Relaxed structures from a DFT study of Al(Me-amd)I2 adsorbed on Al/Sc-terminated Al3Sc(111)

They can include metastable forms and reference structures, such as a clean host or a free molecule. Learned potentials proposed many of the starting structures, and made any amorphous part.

A slab (Al49C4H9I2N2Sc16), relaxed in rev-vdW-DF2 with the first 32 atoms held:
82
Lattice="11.5808 0 0 -5.7904 10.0292 0 0 0 25" pbc="T T F"
Sc 0 0 6
Al 2.895 0 6
Sc 5.79 0 6
Al 8.686 0 6
Al -1.448 2.507 6
Al 1.448 2.507 6
Al 4.343 2.507 6
Al 7.238 2.507 6
Sc -2.895 5.015 6
Al 0 5.015 6
Sc 2.895 5.015 6
Al 5.79 5.015 6
Al -4.343 7.522 6
Al -1.448 7.522 6
Al 1.448 7.522 6
Al 4.343 7.522 6
Al 1.448 0.836 8.364
Al 4.343 0.836 8.364
Al 7.238 0.836 8.364
Al 10.133 0.836 8.364
Sc 0 3.343 8.364
Al 2.895 3.343 8.364
Sc 5.79 3.343 8.364
Al 8.686 3.343 8.364
Al -1.448 5.85 8.364
Al 1.448 5.85 8.364
Al 4.343 5.85 8.364
Al 7.238 5.85 8.364
Sc -2.895 8.358 8.364
Al 0 8.358 8.364
Sc 2.895 8.358 8.364
Al 5.79 8.358 8.364
Sc 8.677 1.673 10.708
Sc -0.005 6.705 10.709
Sc 5.787 6.678 10.695
Al -1.442 9.189 10.726
Al -0.018 1.692 10.756
Sc 2.879 1.662 10.759
Al 5.79 1.694 10.753
Al -1.412 4.165 10.767
Al 1.441 4.193 10.784
Al 4.345 4.159 10.814
Al 7.2 4.153 10.771
Al -2.896 6.721 10.764
Al 2.893 6.693 10.792
Al -4.329 9.179 10.78
Al 1.49 9.177 10.761
Al 4.33 9.187 10.781
Sc -2.89 5.011 13.047
Sc 0.038 0.027 13.148
Sc 5.819 0.005 13.053
Al 1.396 2.613 13.106
Al -2.795 9.972 13.149
Al -1.441 2.538 13.213
Al -0.036 5.032 13.2
Al 5.824 4.976 13.19
Al -4.321 7.487 13.168
Al 1.471 7.582 13.201
Al 4.346 7.584 13.155
Al 4.378 2.495 13.255
Al 7.237 2.517 13.254
Sc 2.903 5.044 13.273
Al -1.455 7.542 13.255
Al 2.904 10.027 13.254
Al 2.939 3.149 15.571
I 1.521 0.3 15.677
N 3.021 5.145 15.698
H 5.02 5.774 15.851
H 3.846 7.1 16.017
H -0.76 3.944 16.238
C 4.039 6.042 16.267
C 1.806 5.126 16.351
N 1.345 3.899 16.45
H 1.587 7.259 16.516
H 0.068 6.332 16.669
C 0.016 3.587 16.939
C 1.141 6.339 16.913
H -0.084 2.499 17.028
I 4.679 2.343 17.277
H 4.097 5.93 17.363
H -0.163 4.04 17.927
H 1.231 6.345 18.012

A slab (Al49C4H9I2N2Sc16), relaxed in rev-vdW-DF2 with the first 32 atoms held:
82
Lattice="11.5808 0 0 -5.7904 10.0292 0 0 0 25" pbc="T T F"
Sc 0 0 6
Al 2.895 0 6
Sc 5.79 0 6
Al 8.686 0 6
Al -1.448 2.507 6
Al 1.448 2.507 6
Al 4.343 2.507 6
Al 7.238 2.507 6
Sc -2.895 5.015 6
Al 0 5.015 6
Sc 2.895 5.015 6
Al 5.79 5.015 6
Al -4.343 7.522 6
Al -1.448 7.522 6
Al 1.448 7.522 6
Al 4.343 7.522 6
Al 1.448 0.836 8.364
Al 4.343 0.836 8.364
Al 7.238 0.836 8.364
Al 10.133 0.836 8.364
Sc 0 3.343 8.364
Al 2.895 3.343 8.364
Sc 5.79 3.343 8.364
Al 8.686 3.343 8.364
Al -1.448 5.85 8.364
Al 1.448 5.85 8.364
Al 4.343 5.85 8.364
Al 7.238 5.85 8.364
Sc -2.895 8.358 8.364
Al 0 8.358 8.364
Sc 2.895 8.358 8.364
Al 5.79 8.358 8.364
Sc 2.878 1.657 10.71
Sc 8.684 1.669 10.707
Sc 0.01 6.692 10.693
Al -4.347 9.205 10.727
Al -0.011 1.724 10.767
Al 5.78 1.718 10.775
Al -1.444 4.177 10.774
Al 1.439 4.178 10.793
Al 4.325 4.17 10.782
Al 7.235 4.159 10.751
Al -2.889 6.712 10.782
Al 2.908 6.706 10.819
Sc 5.805 6.681 10.757
Al -1.477 9.178 10.763
Al 1.484 9.183 10.765
Al 4.316 9.183 10.757
Sc 5.788 0.01 13.046
Sc 11.561 0.025 13.049
Al 5.719 4.92 13.107
Al -0.068 4.98 13.145
Sc 8.639 5.037 13.148
Al 1.395 2.5 13.21
Al 4.334 2.478 13.203
Al 7.215 2.498 13.22
Al -4.358 7.642 13.153
Al -1.412 7.56 13.181
Al 1.458 7.588 13.179
Al 2.88 10.018 13.249
Al -1.459 2.529 13.251
Sc 2.864 5.007 13.276
Al 4.341 7.566 13.257
Al -2.917 10.003 13.256
Al 4.504 5.968 15.569
N 2.723 5.056 15.693
I 7.655 6.172 15.684
H 1.188 6.483 15.834
H 0.615 4.808 16.009
H 5.635 2.362 16.237
C 3.337 4.008 16.347
C 1.439 5.5 16.257
N 4.632 4.213 16.45
H 1.581 2.779 16.537
H 3.132 1.899 16.631
C 2.612 2.829 16.907
C 5.558 3.211 16.941
H 6.553 3.663 17.037
I 4.315 7.884 17.268
H 1.505 5.613 17.352
H 5.247 2.828 17.925
H 2.594 2.883 18.009

A slab (Al49C4H9I2N2Sc16), relaxed in rev-vdW-DF2 with the first 32 atoms held:
82
Lattice="11.5808 0 0 -5.7904 10.0292 0 0 0 25" pbc="T T F"
Sc 0 0 6
Al 2.895 0 6
Sc 5.79 0 6
Al 8.686 0 6
Al -1.448 2.507 6
Al 1.448 2.507 6
Al 4.343 2.507 6
Al 7.238 2.507 6
Sc -2.895 5.015 6
Al 0 5.015 6
Sc 2.895 5.015 6
Al 5.79 5.015 6
Al -4.343 7.522 6
Al -1.448 7.522 6
Al 1.448 7.522 6
Al 4.343 7.522 6
Al 1.448 0.836 8.364
Al 4.343 0.836 8.364
Al 7.238 0.836 8.364
Al 10.133 0.836 8.364
Sc 0 3.343 8.364
Al 2.895 3.343 8.364
Sc 5.79 3.343 8.364
Al 8.686 3.343 8.364
Al -1.448 5.85 8.364
Al 1.448 5.85 8.364
Al 4.343 5.85 8.364
Al 7.238 5.85 8.364
Sc -2.895 8.358 8.364
Al 0 8.358 8.364
Sc 2.895 8.358 8.364
Al 5.79 8.358 8.364
Sc 2.899 1.663 10.687
Sc 8.679 1.689 10.709
Al -1.458 4.165 10.736
Sc 5.798 6.687 10.718
Al 1.462 9.2 10.742
Al -0.007 1.667 10.785
Al 5.785 1.722 10.767
Al 1.426 4.154 10.791
Al 4.342 4.175 10.781
Al 7.197 4.167 10.758
Al -2.886 6.714 10.758
Sc 0.007 6.671 10.757
Al 2.892 6.69 10.75
Al -4.332 9.181 10.788
Al -1.483 9.164 10.773
Al 4.321 9.189 10.811
Sc 5.783 0.023 13.045
Al 1.431 2.488 13.109
Sc 8.646 5.021 13.059
Al 4.31 7.509 13.147
Al 1.467 7.643 13.118
Al 8.647 0.03 13.193
Al 4.345 2.526 13.239
Al -1.451 2.554 13.208
Al -0.118 4.971 13.208
Sc 2.857 5.023 13.177
Al 5.758 4.994 13.205
Al -4.293 7.549 13.183
Al -2.869 10.001 13.167
Sc 0 0.003 13.252
Al 7.204 2.53 13.271
Al -1.456 7.526 13.278
Al 5.434 8.107 15.46
I 1.412 5.348 15.679
N -5.67 10 15.731
H 2.202 0.187 15.874
H 1.323 1.718 16.07
H 1.965 9.091 16.134
C 1.298 0.64 16.304
C 10.504 0.161 16.399
N 4.045 9.063 16.48
H 9.05 1.716 16.602
H -0.84 2.284 16.644
I 6.644 6.428 16.945
C 10.065 1.477 16.955
C 2.684 8.949 16.962
H 1.337 0.504 17.399
H 2.532 7.941 17.366
H 2.467 9.688 17.748
H 10.035 1.44 18.056

A slab (Al49C4H9I2N2Sc16), relaxed in rev-vdW-DF2 with the first 32 atoms held:
82
Lattice="11.5808 0 0 -5.7904 10.0292 0 0 0 25" pbc="T T F"
Sc 0 0 6
Al 2.895 0 6
Sc 5.79 0 6
Al 8.686 0 6
Al -1.448 2.507 6
Al 1.448 2.507 6
Al 4.343 2.507 6
Al 7.238 2.507 6
Sc -2.895 5.015 6
Al 0 5.015 6
Sc 2.895 5.015 6
Al 5.79 5.015 6
Al -4.343 7.522 6
Al -1.448 7.522 6
Al 1.448 7.522 6
Al 4.343 7.522 6
Al 1.448 0.836 8.364
Al 4.343 0.836 8.364
Al 7.238 0.836 8.364
Al 10.133 0.836 8.364
Sc 0 3.343 8.364
Al 2.895 3.343 8.364
Sc 5.79 3.343 8.364
Al 8.686 3.343 8.364
Al -1.448 5.85 8.364
Al 1.448 5.85 8.364
Al 4.343 5.85 8.364
Al 7.238 5.85 8.364
Sc -2.895 8.358 8.364
Al 0 8.358 8.364
Sc 2.895 8.358 8.364
Al 5.79 8.358 8.364
Sc 2.881 1.675 10.695
Al 7.224 4.182 10.727
Sc -0.01 6.682 10.715
Sc 5.794 6.669 10.702
Al 1.43 9.17 10.746
Al -0.009 1.687 10.794
Al 5.776 1.695 10.782
Sc 8.664 1.657 10.765
Al -1.429 4.159 10.755
Al 1.399 4.16 10.769
Al 4.359 4.169 10.754
Al -2.896 6.735 10.754
Al 2.893 6.723 10.768
Al -4.351 9.192 10.787
Al -1.477 9.187 10.784
Al 4.34 9.168 10.805
Sc -2.885 5.044 13.026
Sc 2.888 5.022 13.049
Sc 5.81 0.022 13.145
Al 2.942 9.939 13.1
Al -1.43 2.578 13.193
Al 1.431 2.552 13.212
Al 4.305 2.56 13.157
Al 7.248 2.624 13.187
Al 5.795 4.984 13.246
Al -4.298 7.527 13.162
Al 1.471 7.528 13.212
Al -2.861 10.009 13.171
Sc 0.016 0.005 13.267
Al -0.004 5.009 13.259
Al -1.459 7.536 13.259
Al 4.361 7.462 13.256
Al 3.901 9.974 15.572
I 6.703 1.154 15.7
N -5.687 9.987 15.715
H 6.612 8.022 15.889
H -3.693 9.255 16.023
C -4.738 9.019 16.288
C 0.016 1.164 16.372
N 10.348 1.574 16.447
H -1.123 3.692 16.418
H 2.129 1.525 16.523
H 1.098 2.959 16.806
H 8.877 2.993 16.848
C 1.187 1.875 16.964
C -1.62 2.873 16.965
I 3.192 8.112 17.172
H -4.836 8.972 17.386
H -1.373 2.962 18.036
H 1.22 1.7 18.053

A slab (Al49C4H9I2N2Sc16), relaxed in rev-vdW-DF2 with the first 32 atoms held:
82
Lattice="11.5808 0 0 -5.7904 10.0292 0 0 0 25" pbc="T T F"
Sc 0 0 6
Al 2.895 0 6
Sc 5.79 0 6
Al 8.686 0 6
Al -1.448 2.507 6
Al 1.448 2.507 6
Al 4.343 2.507 6
Al 7.238 2.507 6
Sc -2.895 5.015 6
Al 0 5.015 6
Sc 2.895 5.015 6
Al 5.79 5.015 6
Al -4.343 7.522 6
Al -1.448 7.522 6
Al 1.448 7.522 6
Al 4.343 7.522 6
Al 1.448 0.836 8.364
Al 4.343 0.836 8.364
Al 7.238 0.836 8.364
Al 10.133 0.836 8.364
Sc 0 3.343 8.364
Al 2.895 3.343 8.364
Sc 5.79 3.343 8.364
Al 8.686 3.343 8.364
Al -1.448 5.85 8.364
Al 1.448 5.85 8.364
Al 4.343 5.85 8.364
Al 7.238 5.85 8.364
Sc -2.895 8.358 8.364
Al 0 8.358 8.364
Sc 2.895 8.358 8.364
Al 5.79 8.358 8.364
Sc 2.877 1.66 10.695
Sc 8.685 1.685 10.709
Al 7.233 4.16 10.729
Sc -0.01 6.689 10.712
Al 4.335 9.191 10.728
Al -0.007 1.706 10.764
Al 5.784 1.671 10.781
Al 4.356 4.149 10.787
Al -1.407 4.161 10.755
Al 1.436 4.171 10.782
Al -2.905 6.718 10.763
Al 2.892 6.697 10.761
Sc 5.776 6.667 10.759
Al -4.317 9.164 10.776
Al -1.466 9.185 10.79
Al 1.478 9.183 10.815
Sc -2.877 5.01 13.034
Sc 11.572 0.011 13.066
Al 4.357 2.477 13.1
Al 4.301 7.635 13.111
Al 8.699 0.065 13.195
Al -1.42 2.534 13.239
Al 1.428 2.501 13.244
Al 7.229 2.548 13.193
Al -0.004 4.976 13.216
Sc 2.922 5.013 13.177
Al 5.882 4.953 13.202
Al -1.507 7.513 13.184
Al 1.429 7.475 13.154
Al -2.936 9.995 13.232
Sc -0.002 10.012 13.24
Al -4.343 7.522 13.275
Al 1.676 8.953 15.402
I 4.366 5.309 15.669
N 0.019 9.954 15.757
H 6.124 1.999 15.869
H 4.435 1.526 16.133
C 5.482 1.237 16.33
H -0.743 6.068 16.351
N 0.384 7.866 16.41
C -0.487 8.85 16.415
H -2.554 9.396 16.443
H 1.002 5.896 16.657
C 0.122 6.517 16.87
I 3.64 9.488 16.942
C -1.834 8.83 17.053
H -2.199 7.803 17.181
H 5.663 1.253 17.419
H -0.064 6.496 17.956
H -1.785 9.305 18.047
